Relaxed structures from a DFT study of these cases:
- the sublimation Sb2Cl10(s) → Sb2Cl10(g) (SMILES [Cl][Sb-]1([Cl])([Cl])([Cl])[Cl+][Sb-]([Cl])([Cl])([Cl])([Cl])[Cl+]1); molecular crystal, 4 formula units per primitive cell
- the sublimation 1/2 Sb2Cl10(s) → Cl5Sb(g) (SMILES [Cl][Sb-]1([Cl])([Cl])([Cl])[Cl+][Sb-]([Cl])([Cl])([Cl])([Cl])[Cl+]1); molecular crystal, 4 formula units per primitive cell
- gaseous Sb2Cl10 in the saturated vapor over solid Sb2Cl10 (SMILES [Cl][Sb-]1([Cl])([Cl])([Cl])[Cl+][Sb-]([Cl])([Cl])([Cl])([Cl])[Cl+]1); molecular crystal, 4 formula units per primitive cell
- gaseous Cl5Sb in the saturated vapor over solid Sb2Cl10 (SMILES [Cl][Sb-]1([Cl])([Cl])([Cl])[Cl+][Sb-]([Cl])([Cl])([Cl])([Cl])[Cl+]1); molecular crystal, 4 formula units per primitive cell
- gaseous Sb2Cl10 (SMILES [Cl][Sb-]1([Cl])([Cl])([Cl])[Cl+][Sb-]([Cl])([Cl])([Cl])([Cl])[Cl+]1); 4 formula units per primitive cell
- gaseous Cl5Sb, the monomer of Sb2Cl10 (SMILES [Cl][Sb-]1([Cl])([Cl])([Cl])[Cl+][Sb-]([Cl])([Cl])([Cl])([Cl])[Cl+]1); 4 formula units per primitive cell

They can include metastable forms, forms that only their symmetry keeps from distorting, and reference structures, such as a clean host or a free molecule. Many lattices were held, and may come from another functional.

The crystal (Sb2Cl10), relaxed in rev-vdW-DF2 with the lattice free:
{"group": "P2_1/c", "cell": {"a": 9.561, "b": 11.818, "c": 12.228, "beta": 108.38}, "sites": [["Cl", "4e", 0.0931, 0.5147, 0.1606], ["Cl", "4e", 0.0965, 0.7493, 0.3211], ["Cl", "4e", 0.0991, 0.2482, 0.465], ["Cl", "4e", 0.1047, 0.0189, 0.1513], ["Cl", "4e", 0.2894, 0.5184, 0.448], ["Cl", "4e", 0.2896, 0.0092, 0.4414], ["Cl", "4e", 0.2904, 0.242, 0.772], ["Cl", "4e", 0.2954, 0.7453, 0.1343], ["Cl", "4e", 0.4774, 0.5019, 0.2509], ["Cl", "4e", 0.486, 0.7474, 0.9218], ["Sb", "4e", 0.1241, 0.1334, 0.3142], ["Sb", "4e", 0.3171, 0.6303, 0.2964]]}

A free molecule (10 Cl and 2 Sb atoms), relaxed in rev-vdW-DF2:
12
pbc="F F F"
Cl -2.822 0.906 2.58
Cl -2.678 -2.518 1.388
Cl -2.86 0.139 -0.742
Cl 0.016 -0.972 2.794
Cl 2.678 2.518 -1.388
Cl 2.822 -0.906 -2.58
Cl 2.86 -0.139 0.742
Cl -0.016 0.972 -2.794
Cl -0.067 1.589 0.553
Cl 0.067 -1.589 -0.553
Sb -1.583 -0.464 1.142
Sb 1.583 0.464 -1.142

A free molecule (5 Cl and 1 Sb atoms), relaxed in rev-vdW-DF2:
6
pbc="F F F"
Sb 0 0 0
Cl -1.603 0.46 1.635
Cl 0.401 1.541 -1.708
Cl -1.661 -1.045 -1.333
Cl 1.661 1.045 1.333
Cl 1.201 -2.002 0.073
